Relaxed surfaces of Cs2Zr27N18Bi18 (P-6m2)

Miller indices refer to the conventional cell with roughly a = 9.8 Å, c = 17.3 Å. A slab's termination, or an adsorbate's site, needn't be the most stable one. Unless it was free, the lattice is the bulk crystal's, which may come from another functional.

A (10-10) slab (36 Bi, 4 Cs, 36 N and 54 Zr atoms), relaxed in r2SCAN with the first 65 atoms held:
130
Lattice="9.9773 0 0 0 17.0557 0 0 0 33.6712" pbc="T T F"
Cs 0 0 13
N 0 7.14 13
N 3.326 7.139 13
N 6.651 7.139 13
N 0 9.916 13
N 3.326 9.917 13
N 6.651 9.917 13
Bi 1.673 3.489 13.966
Bi 4.989 3.459 13.961
Bi 8.304 3.489 13.966
Zr 1.664 8.528 13.96
Zr 4.989 8.528 13.96
Zr 8.313 8.528 13.96
Bi 1.673 13.566 13.966
Bi 4.989 13.596 13.961
Bi 8.304 13.566 13.966
Zr 0 5.939 14.92
Zr 3.329 5.933 14.922
Zr 6.648 5.933 14.922
Zr 0 11.117 14.92
Zr 3.329 11.123 14.922
Zr 6.648 11.123 14.922
N 1.664 7.139 15.88
N 4.989 7.14 15.88
N 8.313 7.139 15.88
N 1.664 9.917 15.88
N 4.989 9.916 15.88
N 8.313 9.917 15.88
Bi 0 3.49 16.831
Bi 3.327 3.459 16.839
Bi 6.65 3.459 16.839
Zr 0 8.528 16.841
Zr 3.326 8.528 16.84
Zr 6.651 8.528 16.84
Bi 0 13.566 16.831
Bi 3.327 13.596 16.839
Bi 6.65 13.596 16.839
Zr 1.665 5.937 17.799
Zr 4.989 5.933 17.796
Zr 8.312 5.937 17.799
Zr 1.665 11.118 17.799
Zr 4.989 11.123 17.796
Zr 8.312 11.118 17.799
Cs 0 0 18.76
N 0 7.139 18.76
N 3.326 7.139 18.759
N 6.651 7.139 18.759
N 0 9.917 18.76
N 3.326 9.917 18.759
N 6.651 9.917 18.759
Bi 1.671 3.49 19.725
Bi 4.989 3.489 19.708
Bi 8.306 3.49 19.725
Zr 1.662 8.528 19.72
Zr 4.989 8.528 19.718
Zr 8.315 8.528 19.72
Bi 1.671 13.566 19.725
Bi 4.989 13.566 19.708
Bi 8.306 13.566 19.725
Zr 0 5.937 20.683
Zr 3.326 5.939 20.68
Zr 6.651 5.939 20.68
Zr 0 11.118 20.683
Zr 3.326 11.117 20.68
Zr 6.651 11.117 20.68
Bi 1.658 6.979 6.508
Bi 4.989 6.98 6.494
Bi 8.319 6.979 6.508
Bi 1.658 10.077 6.508
Bi 4.989 10.076 6.494
Bi 8.319 10.077 6.508
Zr 0 6.349 9.132
Zr 3.326 6.411 9.111
Zr 6.651 6.411 9.111
Zr 3.326 10.645 9.111
Zr 6.651 10.645 9.111
Zr 0 10.707 9.132
Bi 3.32 3.735 10.342
Bi 6.657 3.735 10.342
N 1.652 7.143 10.276
N 8.325 7.143 10.276
N 4.989 7.152 10.278
N 1.652 9.912 10.276
N 4.989 9.904 10.278
N 8.325 9.912 10.276
Bi 3.32 13.32 10.342
Bi 6.657 13.32 10.342
Bi 0 3.683 10.424
Bi 0 13.372 10.424
Cs 4.989 0 10.696
Zr 0 8.528 11.23
Zr 3.323 8.528 11.238
Zr 6.654 8.528 11.238
Zr 1.665 5.887 12.058
Zr 4.989 5.887 12.05
Zr 8.313 5.887 12.058
Zr 1.665 11.168 12.058
Zr 4.989 11.169 12.05
Zr 8.313 11.168 12.058
N 1.663 7.111 21.636
N 4.989 7.112 21.635
N 8.314 7.111 21.636
N 1.663 9.945 21.636
N 4.989 9.944 21.635
N 8.314 9.945 21.636
Cs 4.989 0 21.974
Zr 0 8.528 22.503
Zr 3.325 8.528 22.502
Zr 6.653 8.528 22.502
Bi 0 3.506 22.945
Bi 0 13.55 22.945
Bi 3.317 3.529 23.002
Bi 6.66 3.529 23.002
Bi 3.317 13.527 23.002
Bi 6.66 13.527 23.002
Zr 1.66 5.993 23.552
Zr 4.989 5.999 23.555
Zr 8.317 5.993 23.552
Zr 1.66 11.063 23.552
Zr 4.989 11.057 23.555
Zr 8.317 11.063 23.552
N 0 7.137 24.442
N 3.324 7.14 24.439
N 6.653 7.14 24.439
N 0 9.918 24.442
N 3.324 9.916 24.439
N 6.653 9.916 24.439
Zr 1.664 8.528 25.125
Zr 4.989 8.528 25.126
Zr 8.313 8.528 25.125

A (20-21) slab (54 Bi, 6 Cs, 54 N and 81 Zr atoms), relaxed in r2SCAN with the first 105 atoms held:
195
Lattice="9.9773 0 0 4.9886 35.1888 0 0 0 31.5826" pbc="T T F"
Bi 4.989 18.236 12.378
Bi 8.304 18.264 12.39
Bi 11.651 18.264 12.39
Zr 4.989 26.132 12.398
Zr 8.315 26.132 12.395
Zr 11.64 26.132 12.395
Zr 1.665 3.163 12.518
Zr 4.989 3.159 12.515
Zr 8.312 3.163 12.518
N 6.651 24.732 13.032
N 9.977 24.731 13.031
N 13.303 24.732 13.032
Bi 3.327 10.823 13.469
Bi 6.65 10.823 13.469
Bi 9.977 10.795 13.453
Zr 8.313 23.15 13.622
Zr 11.641 23.15 13.622
Zr 4.989 23.15 13.621
N 3.326 4.092 13.744
N 6.651 4.092 13.744
N 9.977 4.092 13.745
Bi 1.671 0.317 13.784
Bi 4.989 0.321 13.768
Bi 8.306 0.317 13.784
Zr 1.665 8.185 13.79
Zr 4.989 8.19 13.789
Zr 8.312 8.185 13.79
Zr 3.329 20.398 13.916
Zr 6.648 20.398 13.916
Zr 9.977 20.404 13.916
N 3.326 6.785 14.427
N 6.651 6.785 14.427
N 9.977 6.784 14.427
Cs 9.977 31.653 14.784
Bi 8.304 28.033 14.864
Bi 11.651 28.033 14.864
Bi 4.989 28.063 14.867
Zr 1.662 5.202 15.017
Zr 4.989 5.202 15.015
Zr 8.315 5.202 15.017
N 4.989 21.333 15.141
N 8.313 21.332 15.141
N 11.641 21.332 15.141
Bi 3.327 17.53 15.168
Bi 6.65 17.53 15.168
Bi 9.977 17.561 15.167
Zr 6.648 25.43 15.191
Zr 9.977 25.424 15.187
Zr 13.306 25.43 15.191
Zr 3.326 2.456 15.312
Zr 6.651 2.456 15.312
Zr 9.977 2.454 15.314
N 4.989 24.024 15.823
N 8.313 24.025 15.823
N 11.641 24.025 15.823
Bi 4.989 10.089 16.242
Cs 9.977 13.705 16.18
Bi 1.671 10.085 16.258
Bi 8.306 10.085 16.258
Zr 3.326 22.443 16.413
Zr 6.651 22.443 16.413
Zr 9.977 22.443 16.414
N 1.662 3.384 16.538
N 4.989 3.385 16.538
N 8.315 3.384 16.538
Zr 3.326 7.476 16.583
Zr 6.651 7.476 16.583
Zr 9.977 7.477 16.586
Bi 4.989 34.77 16.566
Bi 8.304 34.798 16.578
Bi 11.651 34.798 16.578
Zr 4.989 19.692 16.703
Zr 8.312 19.696 16.706
Zr 11.643 19.696 16.706
N 1.662 6.077 17.22
N 4.989 6.076 17.219
N 8.315 6.077 17.22
Bi 9.977 27.329 17.641
Bi 6.65 27.356 17.657
Bi 13.305 27.356 17.657
Zr 3.324 4.495 17.81
Zr 6.653 4.495 17.81
Zr 9.977 4.495 17.809
N 3.326 20.625 17.932
N 6.651 20.625 17.932
N 9.977 20.625 17.933
Bi 4.989 16.854 17.956
Bi 8.306 16.851 17.972
Bi 11.648 16.851 17.972
Zr 4.989 24.724 17.977
Zr 8.312 24.719 17.978
Zr 11.643 24.719 17.978
Zr 1.659 1.743 18.104
Zr 4.989 1.749 18.104
Zr 8.318 1.743 18.104
N 3.326 23.318 18.615
N 6.651 23.318 18.615
N 9.977 23.318 18.615
Cs 4.989 12.997 18.972
Bi 3.315 9.378 19.052
Bi 6.662 9.378 19.052
Bi 9.977 9.408 19.055
Zr 4.989 21.736 19.203
Zr 8.315 21.736 19.205
Zr 11.639 21.736 19.205
Bi 1.66 4.268 7.235
Bi 4.989 4.267 7.234
Bi 8.317 4.268 7.235
Cs 4.989 24.653 7.781
Bi 3.297 21.067 8.68
Bi 6.68 21.067 8.68
Bi 9.977 21.116 8.661
Bi 1.708 10.077 8.85
Bi 8.269 10.077 8.85
Bi 4.989 10.373 9.039
Zr 3.326 4.144 9.795
Zr 6.651 4.144 9.795
Zr 9.977 4.134 9.799
Cs 9.977 13.384 10.124
Bi 6.674 27.447 10.228
Bi 9.977 27.437 10.205
Bi 13.281 27.447 10.228
Bi 3.321 1.283 10.582
Bi 6.657 1.283 10.582
Bi 9.977 1.273 10.599
Zr 9.977 8.807 11.046
N 1.664 4.806 11.074
N 4.989 4.808 11.077
N 8.313 4.806 11.074
Zr 3.328 8.819 11.071
Zr 6.649 8.819 11.071
Zr 4.989 21.142 11.227
Zr 8.317 21.147 11.228
Zr 11.638 21.147 11.228
N 1.651 7.552 11.743
N 4.989 7.552 11.719
N 8.326 7.552 11.743
Zr 3.329 5.931 12.291
Zr 6.649 5.931 12.291
Zr 9.977 5.926 12.295
N 3.326 21.955 12.407
N 6.651 21.955 12.407
N 9.977 21.964 12.41
N 3.324 2.672 19.314
N 6.653 2.672 19.314
N 9.977 2.675 19.313
Zr 1.661 6.861 19.34
Zr 4.989 6.856 19.334
Zr 8.317 6.861 19.34
Zr 3.326 19.023 19.432
Zr 6.651 19.023 19.432
Zr 9.977 19.023 19.432
Bi 6.645 34.049 19.755
Bi 13.31 34.049 19.755
Bi 9.977 34.07 19.778
N 3.324 5.441 19.977
N 6.654 5.441 19.977
N 9.977 5.44 19.976
Cs 9.977 30.151 20.406
Zr 1.662 3.856 20.487
Zr 4.989 3.855 20.488
Zr 8.315 3.856 20.487
N 4.989 19.87 20.639
N 8.314 19.868 20.638
N 11.641 19.868 20.638
Zr 6.648 23.931 20.747
Zr 13.307 23.931 20.747
Zr 9.977 23.923 20.752
Bi 4.989 26.505 20.764
Bi 8.304 26.469 20.817
Bi 11.65 26.469 20.817
Zr 3.321 1.147 20.91
Zr 6.656 1.147 20.91
Zr 9.977 1.143 20.904
N 4.989 22.583 21.373
N 8.314 22.581 21.372
N 11.641 22.581 21.372
Zr 9.977 21.05 21.677
Zr 3.325 21.053 21.676
Zr 6.652 21.053 21.676
N 1.662 2.048 22.041
N 4.989 2.049 22.042
N 8.316 2.048 22.041
Zr 3.325 6.079 22.096
Zr 6.652 6.079 22.096
Zr 9.977 6.079 22.097
Bi 1.661 8.628 22.186
Bi 4.989 8.633 22.168
Bi 8.316 8.628 22.186
N 1.663 4.752 22.688
N 4.989 4.753 22.691
N 8.314 4.752 22.688
Zr 3.327 3.245 23.032
Zr 6.65 3.245 23.032
Zr 9.977 3.242 23.031

A (10-10) slab (36 Bi, 4 Cs, 36 N and 54 Zr atoms), relaxed in r2SCAN with the first 71 atoms held:
130
Lattice="9.9773 0 0 0 17.0557 0 0 0 34.622" pbc="T T F"
Zr 1.665 5.937 12.989
Zr 4.989 5.933 12.986
Zr 8.312 5.937 12.989
Zr 1.665 11.118 12.989
Zr 4.989 11.123 12.986
Zr 8.312 11.118 12.989
N 3.326 7.139 13.95
N 6.651 7.139 13.95
N 3.326 9.917 13.95
N 6.651 9.917 13.95
Cs 0 0 13.95
N 0 7.139 13.95
N 0 9.917 13.95
Bi 1.671 3.49 14.915
Bi 4.989 3.489 14.898
Bi 8.306 3.49 14.915
Zr 1.662 8.528 14.91
Zr 4.989 8.528 14.909
Zr 8.315 8.528 14.91
Bi 1.671 13.566 14.915
Bi 4.989 13.566 14.898
Bi 8.306 13.566 14.915
Zr 0 5.937 15.873
Zr 3.326 5.939 15.871
Zr 6.651 5.939 15.871
Zr 0 11.118 15.873
Zr 3.326 11.117 15.871
Zr 6.651 11.117 15.871
Cs 4.989 0 16.831
N 1.662 7.139 16.831
N 4.989 7.14 16.831
N 8.315 7.139 16.831
N 1.662 9.917 16.831
N 4.989 9.916 16.831
N 8.315 9.917 16.831
Bi 0 3.459 17.792
Bi 3.315 3.489 17.797
Bi 6.662 3.489 17.797
Zr 0 8.528 17.791
Zr 3.324 8.528 17.791
Zr 6.653 8.528 17.791
Bi 0 13.596 17.792
Bi 3.315 13.566 17.797
Bi 6.662 13.566 17.797
Zr 1.659 5.933 18.753
Zr 4.989 5.939 18.751
Zr 8.318 5.933 18.753
Zr 1.659 11.123 18.753
Zr 4.989 11.117 18.751
Zr 8.318 11.123 18.753
N 0 7.14 19.711
N 3.325 7.139 19.711
N 6.652 7.139 19.711
N 0 9.916 19.711
N 3.325 9.917 19.711
N 6.652 9.917 19.711
Bi 1.661 3.459 20.67
Bi 4.989 3.49 20.662
Bi 8.316 3.459 20.67
Zr 1.662 8.528 20.671
Zr 4.989 8.528 20.672
Zr 8.315 8.528 20.671
Bi 1.661 13.596 20.67
Bi 4.989 13.566 20.662
Bi 8.316 13.596 20.67
Zr 0 5.933 21.627
Zr 3.323 5.937 21.63
Zr 6.654 5.937 21.63
Zr 0 11.123 21.627
Zr 3.323 11.118 21.63
Zr 6.654 11.118 21.63
Bi 1.659 6.967 7.439
Bi 4.989 6.971 7.429
Bi 8.318 6.967 7.439
Bi 1.659 10.088 7.439
Bi 4.989 10.084 7.429
Bi 8.318 10.088 7.439
Cs 0 0 9.378
Zr 0 6.367 10.043
Zr 3.326 6.417 10.038
Zr 6.652 6.417 10.038
Zr 3.326 10.639 10.038
Zr 6.652 10.639 10.038
Zr 0 10.689 10.043
N 1.653 7.153 11.201
N 4.989 7.161 11.204
N 8.324 7.153 11.201
N 1.653 9.902 11.201
N 4.989 9.894 11.204
N 8.324 9.902 11.201
Bi 3.331 3.743 11.317
Bi 6.647 3.743 11.317
Bi 3.331 13.313 11.317
Bi 6.647 13.313 11.317
Bi 0 3.712 11.354
Bi 0 13.343 11.354
Zr 0 8.528 12.161
Zr 3.325 8.528 12.17
Zr 6.652 8.528 12.17
N 1.662 7.112 22.583
N 4.989 7.111 22.585
N 8.315 7.112 22.583
N 1.662 9.944 22.583
N 4.989 9.944 22.585
N 8.315 9.944 22.583
Cs 4.989 0 22.892
Zr 0 8.528 23.451
Zr 3.325 8.528 23.452
Zr 6.652 8.528 23.452
Bi 0 3.505 23.878
Bi 3.315 3.529 23.94
Bi 6.662 3.529 23.94
Bi 3.315 13.526 23.94
Bi 6.662 13.526 23.94
Bi 0 13.551 23.878
Zr 1.66 5.995 24.498
Zr 4.989 6 24.504
Zr 8.318 5.995 24.498
Zr 1.66 11.061 24.498
Zr 4.989 11.056 24.504
Zr 8.318 11.061 24.498
N 0 7.137 25.39
N 3.324 7.14 25.388
N 6.653 7.14 25.388
N 0 9.919 25.39
N 3.324 9.916 25.388
N 6.653 9.916 25.388
Zr 1.665 8.528 26.074
Zr 4.989 8.528 26.076
Zr 8.313 8.528 26.074

A (10-10) slab (54 Bi, 6 Cs, 54 N and 81 Zr atoms), relaxed in r2SCAN with the first 65 atoms held:
195
Lattice="9.9773 0 0 0 17.0557 0 0 0 43.2626" pbc="T T F"
Bi 0 3.459 17.792
Bi 3.315 3.489 17.797
Bi 6.662 3.489 17.797
Zr 0 8.528 17.791
Zr 3.324 8.528 17.791
Zr 6.653 8.528 17.791
Bi 0 13.596 17.792
Bi 3.315 13.566 17.797
Bi 6.662 13.566 17.797
Zr 1.659 5.933 18.753
Zr 4.989 5.939 18.751
Zr 8.318 5.933 18.753
Zr 1.659 11.123 18.753
Zr 4.989 11.117 18.751
Zr 8.318 11.123 18.753
N 0 7.14 19.711
N 3.325 7.139 19.711
N 6.652 7.139 19.711
N 0 9.916 19.711
N 3.325 9.917 19.711
N 6.652 9.917 19.711
Bi 1.661 3.459 20.67
Bi 4.989 3.49 20.662
Bi 8.316 3.459 20.67
Zr 1.662 8.528 20.671
Zr 4.989 8.528 20.672
Zr 8.315 8.528 20.671
Bi 1.661 13.596 20.67
Bi 4.989 13.566 20.662
Bi 8.316 13.596 20.67
Zr 0 5.933 21.627
Zr 3.323 5.937 21.63
Zr 6.654 5.937 21.63
Zr 0 11.123 21.627
Zr 3.323 11.118 21.63
Zr 6.654 11.118 21.63
Cs 4.989 0 22.591
N 1.662 7.139 22.59
N 4.989 7.139 22.591
N 8.315 7.139 22.59
N 1.662 9.917 22.59
N 4.989 9.917 22.591
N 8.315 9.917 22.59
Bi 0 3.489 23.539
Zr 0 8.528 23.549
Bi 0 13.566 23.539
Bi 3.318 3.49 23.556
Bi 6.66 3.49 23.556
Zr 3.326 8.528 23.551
Zr 6.651 8.528 23.551
Bi 3.318 13.566 23.556
Bi 6.66 13.566 23.556
Zr 1.663 5.939 24.511
Zr 4.989 5.937 24.514
Zr 8.315 5.939 24.511
Zr 1.663 11.117 24.511
Zr 4.989 11.118 24.514
Zr 8.315 11.117 24.511
Cs 0 0 25.471
N 0 7.14 25.471
N 3.326 7.139 25.472
N 6.651 7.139 25.472
N 0 9.916 25.471
N 3.326 9.917 25.472
N 6.651 9.917 25.472
Bi 1.666 6.982 7.484
Bi 4.989 6.981 7.491
Bi 8.312 6.982 7.484
Bi 1.666 10.074 7.484
Bi 4.989 10.075 7.491
Bi 8.312 10.074 7.484
Zr 3.325 6.423 10.11
Zr 6.652 6.423 10.11
Zr 0 6.462 10.095
Zr 0 10.594 10.095
Zr 3.325 10.633 10.11
Zr 6.652 10.633 10.11
Cs 0 0 10.223
Bi 0 3.774 11.244
Bi 0 13.281 11.244
Bi 3.328 3.721 11.285
Bi 6.649 3.721 11.285
N 1.667 7.172 11.286
N 4.989 7.169 11.282
N 8.31 7.172 11.286
N 1.667 9.884 11.286
N 4.989 9.887 11.282
N 8.31 9.884 11.286
Bi 3.328 13.335 11.285
Bi 6.649 13.335 11.285
Zr 0 8.528 12.28
Zr 3.326 8.528 12.27
Zr 6.651 8.528 12.27
Zr 1.663 5.878 13.019
Zr 4.989 5.88 13.018
Zr 8.314 5.878 13.019
Zr 1.663 11.177 13.019
Zr 4.989 11.176 13.018
Zr 8.314 11.177 13.019
N 0 7.098 14.032
N 3.326 7.098 14.026
N 6.651 7.098 14.026
N 0 9.958 14.032
N 3.326 9.958 14.026
N 6.651 9.958 14.026
Bi 4.989 3.443 14.74
Bi 4.989 13.612 14.74
Bi 1.675 3.429 14.753
Bi 8.302 3.429 14.753
Bi 1.675 13.627 14.753
Bi 8.302 13.627 14.753
Zr 1.662 8.528 15.011
Zr 4.989 8.528 15.01
Zr 8.315 8.528 15.011
Zr 0 5.886 15.876
Zr 3.325 5.894 15.878
Zr 6.653 5.894 15.878
Zr 0 11.17 15.876
Zr 3.325 11.162 15.878
Zr 6.653 11.162 15.878
Cs 0 0 16.002
Cs 4.989 0 16.588
N 1.661 7.117 16.848
N 4.989 7.119 16.846
N 8.316 7.117 16.848
N 1.661 9.939 16.848
N 4.989 9.937 16.846
N 8.316 9.939 16.848
Zr 1.664 8.528 26.409
Zr 4.989 8.528 26.407
Zr 8.314 8.528 26.409
Bi 1.679 3.448 26.531
Bi 4.989 3.416 26.527
Bi 8.298 3.448 26.531
Bi 1.679 13.608 26.531
Bi 4.989 13.64 26.527
Bi 8.298 13.608 26.531
Zr 0 5.909 27.359
Zr 3.33 5.906 27.359
Zr 6.647 5.906 27.359
Zr 0 11.146 27.359
Zr 3.33 11.15 27.359
Zr 6.647 11.15 27.359
N 1.663 7.127 28.293
N 4.989 7.127 28.293
N 8.314 7.127 28.293
N 1.663 9.929 28.293
N 4.989 9.928 28.293
N 8.314 9.929 28.293
Zr 0 8.528 29.22
Zr 3.324 8.528 29.22
Zr 6.653 8.528 29.22
Bi 0 3.402 29.473
Bi 3.326 3.371 29.501
Bi 6.651 3.371 29.501
Bi 0 13.653 29.473
Bi 3.326 13.684 29.501
Bi 6.651 13.684 29.501
Zr 1.664 5.851 30.17
Zr 4.989 5.856 30.167
Zr 8.314 5.851 30.17
Zr 1.664 11.204 30.17
Zr 4.989 11.199 30.167
Zr 8.314 11.204 30.17
N 0 7.101 31.119
N 3.325 7.102 31.117
N 6.652 7.102 31.117
N 0 9.955 31.119
N 3.325 9.954 31.117
N 6.652 9.954 31.117
Cs 0 0 31.637
Zr 1.664 8.528 31.974
Zr 4.989 8.528 31.974
Zr 8.314 8.528 31.974
Bi 4.989 3.461 32.58
Bi 4.989 13.595 32.58
Bi 1.674 3.491 32.655
Bi 8.303 3.491 32.655
Bi 1.674 13.565 32.655
Bi 8.303 13.565 32.655
Zr 0 5.998 33.026
Zr 3.329 5.992 33.02
Zr 6.648 5.992 33.02
Zr 0 11.058 33.026
Zr 3.329 11.064 33.02
Zr 6.648 11.064 33.02
N 1.665 7.144 33.908
N 4.989 7.14 33.911
N 8.313 7.144 33.908
N 1.665 9.912 33.908
N 4.989 9.916 33.911
N 8.313 9.912 33.908
Zr 0 8.528 34.596
Zr 3.324 8.528 34.594
Zr 6.654 8.528 34.594

A (10-11) slab (36 Bi, 4 Cs, 36 N and 54 Zr atoms), relaxed in r2SCAN with the first 84 atoms held:
130
Lattice="9.9773 0 0 4.9886 19.1196 0 0 0 34.0855" pbc="T T F"
Zr 9.977 6.446 12.505
Zr 3.329 6.451 12.51
Zr 6.648 6.451 12.51
Zr 1.665 0.524 12.733
Zr 4.989 0.521 12.728
Zr 8.312 0.524 12.733
N 1.664 4.942 12.82
N 4.989 4.941 12.819
N 8.313 4.942 12.82
Bi 4.989 9.091 12.771
Bi 8.304 9.062 12.761
Bi 11.651 9.062 12.761
Zr 3.326 3.269 13.048
Zr 6.651 3.269 13.048
Zr 9.977 3.268 13.049
Bi 6.66 16.59 13.345
Bi 9.977 16.597 13.33
Bi 13.295 16.59 13.345
Cs 9.977 12.611 13.477
N 3.326 1.162 14.133
N 6.651 1.162 14.133
N 9.977 1.162 14.134
Zr 1.665 5.146 15.074
Zr 8.312 5.146 15.074
Zr 4.989 5.152 15.074
Bi 3.327 7.79 15.338
Bi 6.65 7.79 15.338
Bi 9.977 7.767 15.317
Zr 4.989 18.34 15.306
Zr 8.315 18.343 15.304
Zr 11.64 18.343 15.304
N 3.326 3.64 15.388
N 6.651 3.64 15.388
N 9.977 3.64 15.389
Zr 1.662 1.967 15.617
Zr 4.989 1.968 15.616
Zr 8.315 1.967 15.617
Bi 4.989 15.263 15.898
Bi 8.304 15.288 15.915
Bi 11.651 15.288 15.915
N 6.651 18.979 16.704
N 9.977 18.981 16.703
N 13.303 18.979 16.704
Zr 3.326 3.843 17.644
Zr 6.651 3.843 17.644
Zr 9.977 3.843 17.647
Bi 4.989 6.467 17.884
Bi 8.306 6.459 17.899
Bi 11.648 6.459 17.899
Zr 6.648 17.035 17.872
Zr 9.977 17.041 17.873
Zr 13.306 17.035 17.872
N 1.662 2.338 17.959
N 4.989 2.337 17.958
N 8.315 2.338 17.959
Zr 3.324 0.665 18.188
Zr 6.653 0.665 18.188
Zr 9.977 0.665 18.187
Bi 6.65 13.962 18.465
Bi 9.977 13.993 18.471
Bi 13.305 13.962 18.465
Cs 9.977 10.008 18.615
N 4.989 17.679 19.272
N 8.313 17.678 19.272
N 11.641 17.678 19.272
Zr 1.659 2.546 20.218
Zr 4.989 2.541 20.213
Zr 8.318 2.546 20.218
Zr 4.989 15.736 20.436
Zr 8.312 15.739 20.441
Zr 11.643 15.739 20.441
N 3.325 1.037 20.527
N 6.652 1.037 20.527
N 9.977 1.036 20.527
Bi 3.315 5.157 20.469
Bi 6.662 5.157 20.469
Bi 9.977 5.186 20.479
Zr 6.651 18.483 20.756
Zr 9.977 18.483 20.757
Zr 13.303 18.483 20.756
Bi 4.989 12.692 21.038
Bi 8.306 12.685 21.053
Bi 11.648 12.685 21.053
Cs 4.989 8.707 21.184
Bi 4.989 3.008 7.853
Bi 1.724 3.242 7.935
Bi 8.253 3.242 7.935
Zr 3.321 2.021 10.243
Zr 6.657 2.021 10.243
Zr 9.977 2.186 10.23
Cs 4.989 14.728 10.247
Bi 4.989 18.432 10.266
Bi 8.3 18.186 10.434
Bi 11.654 18.186 10.434
N 1.666 2.421 11.639
N 4.989 2.411 11.615
N 8.311 2.421 11.639
N 6.65 16.376 21.811
N 9.977 16.377 21.811
N 13.304 16.376 21.811
Zr 3.326 1.32 22.778
Zr 6.651 1.32 22.778
Zr 9.977 1.319 22.777
Zr 6.652 14.488 22.948
Zr 9.977 14.488 22.948
Zr 13.302 14.488 22.948
N 6.653 18.902 23.093
N 9.977 18.902 23.093
N 13.302 18.902 23.093
Bi 1.662 3.862 23.204
Bi 4.989 3.866 23.192
Bi 8.315 3.862 23.204
Zr 4.989 17.232 23.209
Zr 8.315 17.233 23.21
Zr 11.64 17.233 23.21
N 4.989 15.073 24.269
N 8.314 15.072 24.269
N 11.64 15.072 24.269
Zr 6.652 18.997 25.29
Zr 9.977 18.997 25.291
Zr 13.303 18.997 25.29
Zr 6.652 16.012 25.519
Zr 9.977 16.011 25.519
Zr 13.303 16.012 25.519
N 4.989 17.562 25.553
N 8.314 17.561 25.552
N 11.64 17.561 25.552
Bi 3.326 2.345 25.977
Bi 6.651 2.345 25.977
Bi 9.977 2.348 25.973
